Relaxed crystal structures

MoAlGe (P3212), relaxed in r2SCAN:
{"group": "P3_212", "cell": {"a": 4.818, "c": 6.677}, "sites": [["Mo", "3a", 0.1637, 0.8363, "2/3"], ["Al", "3a", 0.5007, 0.4993, "2/3"], ["Ge", "3a", 0.8296, 0.1704, "2/3"]]}

MoAlGe (Fdd2), relaxed in r2SCAN:
{"group": "Fdd2", "cell": {"a": 4.837, "b": 8.842, "c": 8.379}, "sites": [["Mo", "8a", 0, 0, 0], ["Al", "8a", 0, 0, 0.337], ["Ge", "8a", 0, 0, 0.6637]]}
